Relaxed structures: amorphous SiO2/HfO2 with an oxide layer of 75% Gd and 25% Ta

Each slab has the added oxide between SiO2 below and HfO2 above. Learned potentials melted, quenched and relaxed it. DFT then relaxed only its middle, for up to 12 steps.

A slab (Gd6Hf24O110Si24Ta2), relaxed in r2SCAN:
166
Lattice="10.5 0 0 0 10.5 0 0 0 29" pbc="T T F"
O 7.487 4.775 5.054
O 4.785 4.361 5.163
O 6.222 2.207 5.326
O 2.153 3.563 5.523
O 9.976 4.324 5.488
O 9.567 6.902 5.519
Si 6.265 3.812 5.612
O 1.538 8.068 5.739
O 0.274 1.742 5.813
Si 8.825 5.439 5.817
O 9.984 9.557 5.908
O 6.051 10.086 5.886
O 8.296 1.01 5.98
Si 3.409 4.463 6.046
Si 0.625 3.317 6.058
O 2.889 5.972 6.068
O 4.306 8.141 6.143
Si 6.728 1.001 6.31
Si 10.488 8.053 6.257
Si 9.77 0.587 6.401
Si 2.859 7.511 6.508
Si 5.507 8.925 6.889
O 6.395 3.799 7.233
O 8.242 5.737 7.303
O 6.797 7.999 7.327
O 0.604 3.731 7.612
O 3.838 4.085 7.58
O 6.477 1.127 7.938
O 0.049 7.833 7.909
O 9.853 0.628 8.008
Si 7.15 6.618 8.121
O 2.609 7.785 8.092
Si 5.287 4.387 8.242
O 4.895 9.647 8.208
O 5.663 5.964 8.309
Si 1.288 8.265 8.889
Si 5.672 0.307 9.078
Si 0.462 3.503 9.183
O 1.3 9.87 9.188
Si 0.198 0.532 9.347
O 0.849 1.982 9.633
O 7.691 6.92 9.601
O 5.321 3.684 9.723
O 9.478 3.896 9.681
O 4.519 1.21 9.752
O 1.441 4.562 9.843
O 6.819 10.422 10.241
O 9.534 0.187 10.408
O 1.23 7.615 10.368
O 7.724 2.303 10.614
Si 4.585 2.554 10.667
Si 8.092 0.74 10.879
O 3.369 5.95 10.852
Si 8.596 3.634 11.002
O 3.152 3.174 11.101
Si 2.472 4.62 11.068
Si 7.577 6.588 11.18
O 7.755 4.959 11.366
O 6.155 7.03 11.814
O 8.799 7.439 11.832
Ta 2.137 7.085 11.932
O 5.12 2.046 12.125
O 9.512 3.145 12.271
O 1.675 5.223 12.392
O 3.673 8.039 12.417
O 8.45 0.71 12.516
Si 5.193 7.609 13.006
O 0.669 7.723 13.123
Si 9.405 1.907 13.35
Si 9.548 7.357 13.28
O 3.09 0.52 13.365
Si 4.163 1.694 13.467
O 5.84 8.946 13.674
O 9.228 5.942 13.905
O 0.313 1.505 13.983
O 3.514 3.025 14.14
O 4.923 6.638 14.245
Gd 7.056 0.13 14.251
O 8.864 8.509 14.267
O 8.324 2.29 14.493
O 5.346 1.363 14.579
Gd 1.72 10.274 14.884
Gd 8.562 4.434 15.23
Gd 1.748 3.269 15.555
Gd 5.255 8.03 15.931
Gd 4.974 3.139 15.972
O 0.009 4.442 16.128
O 6.598 4.51 16.12
O 3.398 9.366 16.081
Ta 8.752 8.316 16.218
O 7.105 9.713 16.209
O 10.159 9.802 16.249
O 3.332 4.584 16.323
O 2.271 1.265 16.518
O 7.29 7.064 16.642
O 9.829 6.962 16.848
O 5.222 1.326 17.676
O 4.913 6.58 17.8
Hf 3.407 10.466 17.783
O 8.52 1.278 17.962
O 1.61 3.926 18.023
O 8.572 4.419 17.982
Hf 0.037 5.308 17.981
Hf 6.672 5.337 17.969
O 1.724 6.539 17.967
O 5.165 9.266 18.019
O 5.085 4.007 18.14
O 8.565 9.137 18.113
Hf 3.311 5.287 18.225
O 1.576 9.552 18.179
Hf 10.207 10.435 18.196
Hf 6.834 0.083 18.259
O 0.07 1.573 19.299
O 3.237 1.551 19.283
Hf 8.556 2.841 19.404
O 6.924 6.802 19.442
Hf 5.065 2.577 19.511
O 10.25 6.787 19.518
Hf 5.043 7.919 19.515
Hf 1.657 7.958 19.473
Hf 1.633 2.735 19.585
O 6.798 1.562 19.711
Hf 8.605 7.861 19.658
O 3.365 6.801 19.793
O 6.881 4.072 19.895
O 10.313 4.055 19.918
O 3.404 9.305 19.893
O 3.339 4.058 19.985
O 6.843 9.35 19.976
O 10.27 9.328 19.975
O 1.592 2.927 21.598
O 5.094 2.923 21.597
O 8.589 2.925 21.596
O 1.596 8.176 21.602
O 5.09 8.175 21.596
O 8.591 8.174 21.599
O 1.592 0.204 21.794
O 5.09 0.203 21.795
O 8.591 0.201 21.793
O 1.592 5.455 21.793
O 5.092 5.452 21.791
O 8.592 5.454 21.793
Hf 3.342 4.34 22.079
Hf 6.841 4.34 22.079
Hf 10.341 4.342 22.08
Hf 3.34 9.589 22.084
Hf 6.839 9.59 22.081
Hf 10.341 9.591 22.084
Hf 1.591 1.677 23.183
Hf 5.091 1.677 23.184
Hf 8.59 1.678 23.181
Hf 1.593 6.926 23.185
Hf 5.092 6.927 23.181
Hf 8.592 6.927 23.184
O 3.339 0.53 23.61
O 6.841 0.532 23.605
O 10.341 0.532 23.608
O 3.342 2.972 23.555
O 6.841 2.974 23.557
O 10.338 2.974 23.554
O 3.343 5.779 23.606
O 6.842 5.781 23.605
O 10.343 5.781 23.607
O 3.345 8.222 23.561
O 6.839 8.223 23.555
O 10.341 8.223 23.559

A slab (Gd6Hf24O110Si24Ta2), relaxed in r2SCAN:
166
Lattice="10.5 0 0 0 10.5 0 0 0 30" pbc="T T F"
O 8.751 1.072 5.498
O 0.899 1.515 5.614
O 9.747 3.645 5.705
O 7.981 8.925 5.775
O 6.188 0.344 5.975
O 3.649 1.097 6.029
O 9.071 6.394 5.982
Si 9.928 2.061 6.085
Si 7.746 10.481 6.215
O 7.373 4.471 6.354
Si 8.949 4.845 6.487
Si 2.13 1.106 6.613
Si 8.864 7.868 6.657
O 10.311 8.581 6.736
Si 5.07 1.144 6.828
O 5.533 2.681 6.994
O 1.906 10.106 7.189
Si 6.373 3.944 7.504
O 9.815 1.931 7.714
O 2.064 2.247 7.746
O 8.029 0.079 7.821
O 5.334 5.141 7.845
Si 0.784 9.171 7.873
O 9.45 4.824 8.044
O 8.181 7.773 8.142
O 4.922 0.519 8.328
O 1.421 7.861 8.558
Si 9.256 0.728 8.653
O 7.304 3.575 8.798
O 10.433 10.126 8.885
O 3.167 4.187 8.995
Si 4.35 5.271 9.114
Si 2.384 2.801 9.21
O 3.718 6.763 9.193
Si 8.54 4.476 9.322
Si 7.779 7.439 9.661
Si 2.317 7.326 9.769
Si 4.711 0.885 9.942
O 3.362 1.779 9.99
O 8.107 5.868 10.013
O 8.908 1.134 10.144
O 1.088 2.928 10.121
O 6.248 7.584 10.1
O 1.615 6.084 10.549
O 9.246 3.806 10.581
O 5.083 5.276 10.571
O 8.725 8.296 10.614
O 5.897 1.715 10.705
O 2.376 8.566 10.802
O 4.49 10.058 10.824
Si 0.074 3.211 11.305
Si 5.564 6.683 11.333
Si 9.224 0.696 11.694
Si 3.614 9.049 11.744
O 4.461 7.688 11.978
O 10.056 9.842 12.011
Si 1.094 5.969 12.073
Si 9.387 8.354 12.096
Si 6.6 1.809 12.195
O 10.18 1.933 12.197
O 0.485 4.457 12.246
O 10.294 6.96 12.186
O 7.712 0.561 12.272
O 7.52 3.122 12.531
O 6.547 6.222 12.478
Gd 8.372 5.233 12.615
O 3.036 9.734 13.079
O 2.162 6.218 13.195
O 8.424 8.158 13.329
O 5.604 1.687 13.447
Si 2.459 0.071 14.37
O 2.922 1.595 14.36
O 9.125 4.379 14.466
O 3.604 4.503 14.606
Si 2.621 5.777 14.73
O 0.846 10.344 14.651
Hf 4.504 2.78 14.824
Hf 7.914 2.826 14.761
O 8.317 0.958 14.927
O 6.272 3.916 14.92
Gd 7.751 9.454 14.958
O 3.431 7.112 15.179
O 5.62 9.264 15.476
O 1.354 5.42 15.629
O 2.903 9.868 15.789
Ta 4.223 8.432 16.306
O 9.428 8.996 16.328
Ta 0.642 9.618 16.469
Gd 10.048 4.756 16.559
O 4.903 2.472 16.691
O 8.325 3.151 16.724
Gd 6.459 5.076 16.807
O 8.39 6.18 16.937
O 5.348 6.999 17.051
O 1.538 8.1 17.115
O 0.501 0.383 17.877
O 4.091 8.937 18.171
O 10.205 3.226 18.523
O 3.499 0.925 18.645
O 6.752 1.022 18.587
O 3.388 3.645 18.56
O 6.653 3.599 18.553
O 10.469 5.836 18.602
Hf 4.96 2.296 18.718
Hf 8.287 2.419 18.666
Gd 1.71 2.231 18.768
Hf 8.571 7.095 18.753
O 6.722 6.068 18.907
O 3.34 6.417 18.928
Hf 1.469 7.299 18.99
Hf 5.192 7.459 19.127
O 10.096 8.297 19.115
O 7.229 8.601 19.101
O 1.95 8.869 20.078
Gd 10.497 10.124 20.128
Hf 3.301 4.829 20.229
Hf 3.461 10.155 20.177
Hf 6.745 10.264 20.177
O 8.47 3.604 20.327
Hf 10.324 4.652 20.263
O 5.01 3.63 20.443
O 1.571 3.697 20.427
Hf 6.698 4.708 20.352
O 8.56 0.804 20.46
O 5.101 8.961 20.504
O 8.671 6.181 20.621
O 1.728 0.944 20.654
O 5.141 0.999 20.655
O 1.475 6.162 20.725
O 5.09 6.165 20.767
O 3.354 5.032 22.347
O 6.855 5.034 22.345
O 10.362 5.04 22.35
O 3.356 10.284 22.343
O 6.86 10.283 22.343
O 10.355 10.289 22.345
O 3.357 2.31 22.54
O 6.859 2.31 22.539
O 10.357 2.317 22.536
O 3.357 7.559 22.541
O 6.859 7.56 22.54
O 10.359 7.565 22.539
Hf 1.605 1.199 22.825
Hf 5.107 1.197 22.827
Hf 8.609 1.197 22.828
Hf 1.607 6.447 22.834
Hf 5.107 6.446 22.83
Hf 8.609 6.448 22.829
Hf 3.357 3.781 23.93
Hf 6.858 3.781 23.928
Hf 10.358 3.783 23.931
Hf 3.358 9.033 23.927
Hf 6.859 9.033 23.928
Hf 10.358 9.035 23.929
O 1.608 5.076 24.31
O 5.106 5.074 24.303
O 8.605 5.075 24.3
O 1.606 10.327 24.298
O 5.107 10.325 24.299
O 8.606 10.326 24.303
O 1.605 2.633 24.354
O 5.108 2.633 24.353
O 8.609 2.634 24.356
O 1.608 7.887 24.357
O 5.108 7.884 24.354
O 8.609 7.884 24.356

A slab (Gd6Hf24O110Si24Ta2), relaxed in r2SCAN:
166
Lattice="10.5 0 0 0 10.5 0 0 0 30" pbc="T T F"
O 8.5 3.417 5.172
O 6.526 1.433 5.69
Si 7.221 2.867 6.091
O 3.839 0.305 6.26
O 5.876 3.805 6.304
Si 9.366 3.855 6.561
Si 5.399 0.698 6.656
O 9.153 5.465 6.713
O 0.466 3.497 6.781
O 6.089 9.77 6.924
O 1.533 9.385 7.111
Si 2.679 0.043 7.407
O 8.234 2.994 7.443
O 3.312 3.668 7.404
O 7.688 7.738 7.502
O 1.906 1.447 7.639
Si 4.943 3.433 7.615
Si 1.785 3.06 7.706
O 5.182 1.82 7.846
Si 8.811 6.591 7.834
O 10.291 7.312 8.027
Si 6.584 8.789 8.091
Si 1.046 8.331 8.29
O 2.461 7.602 8.733
O 5.242 8.067 8.714
O 5.672 4.279 8.794
O 3.459 9.999 8.753
O 8.081 5.749 9.032
O 7.314 9.8 9.14
O 1.367 3.552 9.203
Si 3.756 8.474 9.285
O 0.505 9.265 9.504
Si 6.932 4.808 9.706
O 7.816 3.589 10.264
Si 1.411 4.408 10.588
Si 6.984 9.567 10.729
O 2.06 5.879 10.778
O 3.955 7.845 10.77
O 10.35 4.494 10.996
O 6.413 5.593 11.038
O 5.62 10.342 11.137
Si 0.522 9.288 11.162
O 8.261 10.304 11.343
Si 9 3.672 11.37
O 6.79 8.097 11.37
O 9.38 2.095 11.473
O 2.306 3.463 11.549
Si 2.72 7.143 11.611
O 1.78 8.441 11.618
O 0.787 0.316 11.705
O 4.403 1.921 12.02
O 9.86 8.518 12.007
Si 6.822 6.677 12.169
Si 8.386 1.079 12.276
Si 5.402 0.737 12.47
Si 3.428 3.051 12.616
O 6.877 1.411 12.801
O 8.485 4.075 12.803
O 8.272 6.684 12.893
O 3.134 6.859 13.112
O 4.358 4.213 13.195
Ta 0.785 1.296 13.367
O 5.747 6.417 13.43
Si 9.235 7.921 13.395
O 9.348 0.828 13.544
O 2.479 2.309 13.722
O 4.764 10.384 13.711
Si 5.179 5.084 14.284
O 8.387 8.957 14.27
O 1.461 10.498 14.319
O 10.409 7.287 14.399
Gd 4.213 8.181 14.449
Gd 8.496 3.871 14.908
O 0.063 2.434 15.041
O 6.377 4.383 15.077
Gd 3.446 0.875 15.416
O 4.088 5.5 15.507
Gd 8.843 0.151 15.616
O 7.669 2 15.698
O 4.202 2.915 15.786
O 6.007 7.998 15.751
Si 10.418 7.664 16.003
O 3.102 9.217 16.021
O 0.091 9.28 16.207
Si 3.628 4.232 16.508
O 8.965 7.096 16.532
O 2.038 4.126 16.839
O 1.798 1.031 17.022
Gd 6.123 2.607 16.994
Hf 0.403 2.719 16.991
O 9.339 4.213 16.972
O 1.157 7.19 16.959
Ta 7.2 7.725 17.061
O 4.994 0.707 17.205
O 8.101 9.47 17.423
Hf 1.755 9.565 17.426
O 9.688 1.27 17.684
O 6.825 5.939 17.691
O 4.406 4.14 17.979
Gd 1.561 5.693 18.573
O 6.209 8.476 18.683
O 7.038 3.581 18.896
O 0.185 3.764 18.887
Hf 8.732 4.961 18.867
O 3.717 6.468 18.88
O 3.347 9.331 18.859
O 0.219 9.352 18.93
Hf 5.151 10.351 18.962
Hf 8.976 10.459 18.975
O 7.064 0.743 19.193
Hf 5.441 5.457 19.306
O 9.987 6.457 19.311
O 7.406 6.149 20.004
O 4.952 1.55 20.125
O 1.862 1.665 20.093
Hf 7.174 2.377 20.443
Hf 3.44 7.932 20.404
O 9.082 1.423 20.461
Hf 0.22 2.681 20.532
O 1.756 6.838 20.453
Hf 0.187 8.075 20.48
Hf 3.438 2.763 20.565
Hf 6.822 7.933 20.561
O 8.693 9.018 20.721
O 8.783 3.927 20.812
O 5.141 4.066 20.841
O 5.154 6.815 20.834
O 5.255 9.36 20.921
O 1.836 4.057 20.976
O 1.781 9.226 21.057
O 3.505 2.849 22.577
O 0.007 2.857 22.575
O 7.001 2.853 22.579
O 0.006 8.106 22.576
O 3.506 8.101 22.568
O 7.006 8.104 22.572
O 0.007 0.133 22.762
O 3.507 0.128 22.77
O 7.008 0.132 22.765
O 0.005 5.383 22.773
O 3.506 5.375 22.764
O 7.007 5.379 22.767
Hf 1.753 4.264 23.059
Hf 5.256 4.26 23.058
Hf 8.757 4.267 23.06
Hf 1.756 9.515 23.054
Hf 5.258 9.514 23.054
Hf 8.757 9.515 23.055
Hf 0.008 1.6 24.157
Hf 3.507 1.598 24.161
Hf 7.007 1.598 24.16
Hf 3.507 6.848 24.151
Hf 0.007 6.853 24.161
Hf 7.007 6.851 24.155
O 1.752 2.892 24.533
O 5.252 2.893 24.537
O 8.758 2.892 24.53
O 1.758 8.143 24.527
O 5.255 8.143 24.526
O 8.756 8.145 24.528
O 1.755 0.45 24.583
O 8.758 0.45 24.583
O 5.259 0.451 24.582
O 1.758 5.702 24.584
O 5.256 5.702 24.578
O 8.754 5.703 24.589

A slab (Gd6Hf24O110Si24Ta2), relaxed in r2SCAN:
166
Lattice="10.5 0 0 0 10.5 0 0 0 29" pbc="T T F"
O 1.021 2.878 5.15
O 8.848 3.365 5.13
O 9.662 0.844 5.28
O 3.728 3.622 5.315
O 1.872 5.429 5.337
O 8.934 8.699 5.277
O 8.555 5.945 5.359
O 5.6 1.878 5.618
O 6.349 4.383 5.611
Si 10.038 2.383 5.67
Si 2.183 3.877 5.745
Si 7.954 4.515 5.876
O 3.03 7.819 5.964
Si 8.817 10.15 6.012
Si 5.149 3.364 6.063
Si 9.135 7.288 6.078
O 4.617 9.996 6.132
O 7.244 10.468 6.129
Si 1.817 6.752 6.292
O 0.26 7.228 6.256
Si 5.798 0.552 6.508
Si 4.233 8.568 6.799
O 5.679 7.827 6.994
O 10.024 2.492 7.297
O 2.139 3.711 7.366
O 8.223 7.359 7.437
O 8.171 4.303 7.491
O 9.385 9.998 7.513
O 4.959 3.397 7.691
O 2.187 6.271 7.803
O 5.723 0.973 8.09
Si 9.48 3.697 8.239
Si 6.803 7.678 8.163
O 0.044 4.913 8.342
O 3.749 8.803 8.313
O 1.15 9.013 8.31
Si 1.66 4.864 8.398
Si 10.202 9.527 8.794
Si 5.361 2.353 8.87
O 7.027 9.119 8.964
Si 2.525 9.141 9.307
O 6.584 3.109 9.555
O 7.063 6.858 9.6
O 9.105 3.208 9.716
O 9.471 8.368 9.689
O 10.315 0.297 9.792
O 2.199 4.52 9.884
O 2.307 0.109 10.009
O 4.345 2.005 10.085
Si 7.901 8.244 10.053
Si 7.788 2.774 10.549
O 2.989 8.292 10.674
Si 1.02 0.769 10.782
O 0.974 2.382 10.802
O 7.84 1.216 10.92
Si 1.254 3.95 11.084
O 10.486 4.97 11.178
O 4.681 10.226 11.479
Si 4.363 1.329 11.572
O 7.781 8.641 11.605
Si 3.959 8.834 11.899
O 7.527 3.571 11.957
O 0.549 0.171 12.258
O 2.961 1.463 12.317
O 5.28 7.925 12.322
O 5.476 2.027 12.528
Gd 8.669 0.432 12.64
O 1.729 4.143 12.639
O 0.08 7.478 12.896
Si 6.764 8.304 12.85
Ta 0.088 5.616 13.003
Si 6.621 2.962 13.182
O 3.086 8.889 13.283
O 9.029 5.033 13.667
O 7.023 9.673 13.709
O 10.066 2.221 13.783
Gd 1.812 2.217 13.912
O 7.431 7.302 13.9
Gd 0.928 9.192 13.944
O 7.572 1.947 14.098
O 5.959 4.121 14.11
O 1.032 5.536 14.708
O 9.436 10.35 15.009
O 4.33 6.439 15.093
Gd 7.679 5.54 15.319
O 2.14 0.064 15.437
Ta 9.243 1.958 15.421
O 2.889 3.402 15.412
Hf 7.992 8.843 15.436
Hf 4.481 4.61 15.528
Gd 3.77 8.407 15.464
O 9.555 7.188 15.735
O 1.605 7.841 15.766
Si 0.574 6.571 15.892
O 8.488 3.548 16.117
O 0.552 2.225 16.224
O 6.841 10.231 16.256
O 6.803 7.477 16.372
O 6.036 4.423 16.695
Hf 1.776 3.7 17.14
O 0.684 5.487 17.141
Hf 2.111 0.271 17.37
O 3.422 4.875 17.476
O 3.457 9.299 17.56
O 8.635 1.697 17.683
O 8.598 8.95 17.737
O 2.98 1.987 17.804
Hf 7.231 3.546 18.032
O 8.062 5.509 17.962
Hf 7.277 0.146 18.083
Hf 7.2 7.345 18.287
O 6.029 1.692 18.355
O 0.503 0.168 18.657
O 0.572 3.368 18.789
O 5.363 6.899 18.783
O 0.53 7.502 18.989
O 6.175 9.228 18.963
Gd 10.027 5.53 19.152
Hf 9.829 1.907 19.325
O 5.621 3.939 19.288
Hf 4.179 5.369 19.294
Hf 4.28 8.767 19.342
Hf 9.893 8.939 19.338
Hf 4.339 2.129 19.367
O 8.511 3.473 19.725
O 3.534 0.208 19.804
O 8.565 0.219 19.842
O 3.143 3.673 19.908
O 3.194 7.146 19.898
O 8.522 7.34 19.856
O 4.472 1.937 21.479
O 9.72 1.934 21.459
O 4.47 5.436 21.478
O 9.72 5.429 21.463
O 4.473 8.931 21.477
O 9.72 8.935 21.461
O 1.944 1.933 21.666
O 7.191 1.93 21.662
O 1.946 5.43 21.668
O 7.191 5.432 21.656
O 1.947 8.935 21.667
O 7.192 8.93 21.653
Hf 8.309 0.181 21.94
Hf 8.309 3.682 21.941
Hf 8.311 7.181 21.941
Hf 3.061 0.184 21.96
Hf 3.062 3.681 21.964
Hf 3.063 7.183 21.961
Hf 0.468 1.931 23.049
Hf 0.471 8.932 23.048
Hf 5.727 1.929 23.06
Hf 0.472 5.428 23.051
Hf 5.728 5.431 23.057
Hf 5.729 8.928 23.056
O 4.432 0.184 23.432
O 9.676 0.187 23.414
O 4.433 3.685 23.437
O 9.677 3.68 23.416
O 4.432 7.182 23.437
O 9.678 7.182 23.415
O 1.617 0.181 23.481
O 6.875 0.175 23.474
O 1.619 3.679 23.485
O 6.876 3.682 23.474
O 1.618 7.181 23.477
O 6.876 7.181 23.472

A slab (Gd6Hf24O110Si24Ta2), relaxed in r2SCAN:
166
Lattice="10.5 0 0 0 10.5 0 0 0 29" pbc="T T F"
O 0.058 4.29 5.029
O 0.013 8.662 5.021
O 9.067 2.102 5.137
O 8.322 10.027 5.099
O 1.52 6.485 5.271
O 8.272 7.332 5.294
O 6.614 1.457 5.418
O 2.605 4.09 5.394
O 2.578 8.879 5.36
O 8.034 4.657 5.491
Si 9.26 3.594 5.698
Si 1.286 8.006 5.749
Si 9.034 8.709 5.67
Si 8.101 0.973 5.773
Si 1.323 4.971 5.768
O 4.821 10.1 5.784
O 4.25 2.17 5.878
O 4.728 7.453 5.915
O 4.949 4.838 6.216
Si 3.943 8.838 6.211
Si 5.319 1.043 6.274
Si 3.852 3.66 6.306
Si 8.076 6.075 6.298
Si 5.199 6.271 6.921
O 6.773 6.34 7.182
O 9.481 3.463 7.315
O 9.126 8.83 7.295
O 8.233 0.871 7.396
O 1.112 4.947 7.396
O 9.29 6.03 7.379
O 1.049 8.034 7.361
O 3.565 8.89 7.79
O 5.707 0.946 7.864
O 3.523 3.583 7.866
Si 10.117 4.784 8.019
Si 10.39 8.672 8.297
O 4.507 6.543 8.368
Si 7.152 0.854 8.615
O 1.491 1.993 8.643
O 0.274 10.163 8.89
Si 3.761 7.822 9.003
Si 2.76 2.925 9.117
O 7.256 2.259 9.408
O 10.125 4.712 9.608
O 10.296 7.726 9.613
O 7.27 10.101 9.627
Si 0.682 0.999 9.683
O 2.371 7.49 9.727
O 2.183 4.118 10.075
O 4.795 8.23 10.14
O 3.792 2.107 10.156
O 9.994 1.841 10.407
Si 0.805 4.637 10.703
Si 1.059 7.598 10.663
O 1.744 0.742 10.901
Gd 6.441 2.96 11.195
Si 3.263 1.053 11.345
Si 7.23 10.229 11.285
O 0.956 6.098 11.391
O 3.977 10.156 11.544
Si 4.846 8.802 11.635
O 6.299 0.99 11.683
O 1.06 8.625 11.836
Si 9.806 2.404 11.942
O 6.415 8.958 11.932
O 8.695 10.275 11.861
O 0.298 3.786 11.982
O 8.363 3.031 12.338
O 4.199 7.805 12.74
O 3.375 1.833 12.799
O 10.494 1.482 13.043
Gd 10.2 9.604 13.208
O 5.74 2.999 13.504
Gd 0.432 5.615 13.799
Si 4.621 1.932 13.982
O 9.675 7.445 14.025
O 2.114 4.381 14.376
O 4.973 0.472 14.525
Gd 1.53 1.956 14.564
Ta 3.666 7.511 14.55
O 1.887 7.208 14.7
O 1.274 10.232 14.691
Gd 7.691 3.288 14.753
O 9.741 4.35 15.111
O 3.78 2.543 15.249
O 4.44 5.941 15.309
O 9.009 9.481 15.353
O 9.172 1.923 15.548
Si 9.1 7.826 15.504
O 4.071 8.815 15.724
O 7.76 7.057 15.849
Hf 3.172 4.357 16.025
O 6.511 1.631 16.423
Hf 1.128 9.566 16.523
Hf 4.763 0.256 16.589
Hf 8.288 0.436 16.627
O 1.525 2.948 16.604
O 10.371 7.708 16.618
O 7.313 4.241 16.796
O 6.642 9.643 16.847
O 2.646 0.362 16.874
Hf 9.91 3.338 17.003
Gd 6.114 6.181 16.956
O 10.416 0.362 17.297
O 4.782 4.31 17.456
O 2.384 5.341 17.585
O 9.944 5.148 17.878
O 2.044 8.309 17.929
O 4.372 1.734 17.986
O 8.438 2.063 18.054
Hf 6.318 2.952 18.135
Hf 0.896 6.612 18.164
Hf 2.259 1.826 18.333
O 4.77 9.294 18.271
O 8.52 9.924 18.465
O 0.285 2.596 18.675
O 7.341 7.213 18.697
Ta 6.778 9.142 18.707
O 4.687 6.676 18.779
Hf 9.737 1.02 19.303
Hf 3.837 4.883 19.322
Hf 3.485 8.199 19.29
Hf 8.656 5.799 19.365
O 1.468 0.368 19.506
O 6.321 0.148 19.675
O 7.5 4.107 19.652
O 10.27 7.043 19.679
O 2.433 3.445 19.753
O 5.195 3.466 19.772
O 2.337 6.506 19.993
O 8.324 1.185 20.777
O 3.124 9.252 20.978
O 0.207 1.716 21.076
O 10.387 4.927 21.108
O 8.161 6.069 21.192
O 8.333 8.899 21.247
O 4.744 5.283 21.308
O 5.649 8.657 21.389
Hf 1.537 0.106 21.589
Hf 1.252 3.452 21.553
Hf 6.236 3.764 21.574
Hf 6.678 0.003 21.656
O 5.541 1.843 21.729
Hf 1.144 6.713 21.811
O 0.686 8.682 21.925
O 2.564 2.002 22.08
Hf 6.815 7.186 22.336
Hf 9.235 1.688 22.499
O 7.869 3.183 22.621
O 2.18 4.908 22.559
Hf 9.024 4.996 22.716
Hf 4.023 8.823 22.792
O 6.746 5.259 23.023
O 2.727 7.236 23.018
Hf 9.408 8.966 22.958
O 0.056 0.238 23.11
O 10.332 3.376 23.142
Hf 4.034 5.496 23.123
O 8.058 0.144 23.165
Hf 4.151 1.593 23.162
O 10.107 6.656 23.202
O 2.829 10.385 23.322
O 5.342 10.403 23.282
O 4.481 3.543 23.637
O 5.112 7.209 23.555
O 7.874 7.944 23.729
